Relaxed structures: Nb5Se2

In Nb5Se2, one Nb atom in 25 (8-fold site) was replaced by Sb or Ta. All runs used one cell of 35 atoms, in which the atoms and the lattice relaxed.

Nb5Se2 (I4/mmm), relaxed in r2SCAN+D3(BJ)-ATM:
{"group": "I4/mmm", "cell": {"a": 3.355, "c": 23.537}, "sites": [["Nb", "2a", 0, 0, 0], ["Nb", "4e", 0, 0, 0.1392], ["Nb", "4e", 0, 0, 0.4316], ["Se", "4e", 0, 0, 0.3103]]}

Sb substituting for Nb (8-fold site) in Nb5Se2 (I4/mmm), 1 in 25, relaxed in r2SCAN+D3(BJ):
{"group": "I4/m", "cell": {"a": 7.523, "c": 23.102}, "sites": [["Nb", "4e", 0, 0, 0.1366], ["Nb", "4e", 0, 0, 0.4303], ["Nb", "8h", 0.1026, 0.2999, 0.5], ["Nb", "16i", 0.1014, 0.2988, 0.3573], ["Nb", "16i", 0.1037, 0.3061, 0.0696], ["Sb", "2a", 0, 0, 0], ["Se", "4e", 0, 0, 0.3067], ["Se", "16i", 0.0982, 0.3003, 0.1917]]}

Sb substituting for Nb (8-fold site) in Nb5Se2 (I4/mmm), 1 in 25, relaxed in rVV10:
{"group": "I4/m", "cell": {"a": 7.621, "c": 23.761}, "sites": [["Nb", "4e", 0, 0, 0.1341], ["Nb", "4e", 0, 0, 0.4313], ["Nb", "8h", 0.1024, 0.2993, 0.5], ["Nb", "16i", 0.1016, 0.2986, 0.3602], ["Nb", "16i", 0.1034, 0.3062, 0.0686], ["Sb", "2a", 0, 0, 0], ["Se", "4e", 0, 0, 0.3083], ["Se", "16i", 0.098, 0.3004, 0.1902]]}

Sb substituting for Nb (8-fold site) in Nb5Se2 (I4/mmm), 1 in 25, relaxed in r2SCAN+D3(BJ)-ATM:
{"group": "I4/m", "cell": {"a": 7.536, "c": 23.359}, "sites": [["Nb", "4e", 0, 0, 0.135], ["Nb", "4e", 0, 0, 0.4308], ["Nb", "8h", 0.1026, 0.2998, 0.5], ["Nb", "16i", 0.1015, 0.2986, 0.3588], ["Nb", "16i", 0.1036, 0.306, 0.069], ["Sb", "2a", 0, 0, 0], ["Se", "4e", 0, 0, 0.3083], ["Se", "16i", 0.0982, 0.3005, 0.19]]}

Ta substituting for Nb (8-fold site) in Nb5Se2 (I4/mmm), 1 in 25, relaxed in r2SCAN+D3(BJ):
{"group": "I4/m", "cell": {"a": 7.488, "c": 23.283}, "sites": [["Nb", "4e", 0, 0, 0.1398], ["Nb", "4e", 0, 0, 0.431], ["Nb", "8h", 0.1015, 0.3005, 0.5], ["Nb", "16i", 0.0999, 0.2999, 0.3591], ["Nb", "16i", 0.1004, 0.3008, 0.0691], ["Se", "4e", 0, 0, 0.3085], ["Se", "16i", 0.0999, 0.2999, 0.1914], ["Ta", "2a", 0, 0, 0]]}

Ta substituting for Nb (8-fold site) in Nb5Se2 (I4/mmm), 1 in 25, relaxed in rVV10:
{"group": "I4/m", "cell": {"a": 7.589, "c": 23.879}, "sites": [["Nb", "4e", 0, 0, 0.1372], ["Nb", "4e", 0, 0, 0.4319], ["Nb", "8h", 0.1014, 0.3004, 0.5], ["Nb", "16i", 0.0999, 0.2999, 0.3617], ["Nb", "16i", 0.1003, 0.3007, 0.0681], ["Se", "4e", 0, 0, 0.3097], ["Se", "16i", 0.0999, 0.3, 0.1901], ["Ta", "2a", 0, 0, 0]]}

Ta substituting for Nb (8-fold site) in Nb5Se2 (I4/mmm), 1 in 25, relaxed in r2SCAN+D3(BJ)-ATM:
{"group": "I4/m", "cell": {"a": 7.503, "c": 23.517}, "sites": [["Nb", "4e", 0, 0, 0.1384], ["Nb", "4e", 0, 0, 0.4316], ["Nb", "8h", 0.1015, 0.3005, 0.5], ["Nb", "16i", 0.0999, 0.2999, 0.3605], ["Nb", "16i", 0.1004, 0.3008, 0.0685], ["Se", "4e", 0, 0, 0.3101], ["Se", "16i", 0.0999, 0.2999, 0.1898], ["Ta", "2a", 0, 0, 0]]}
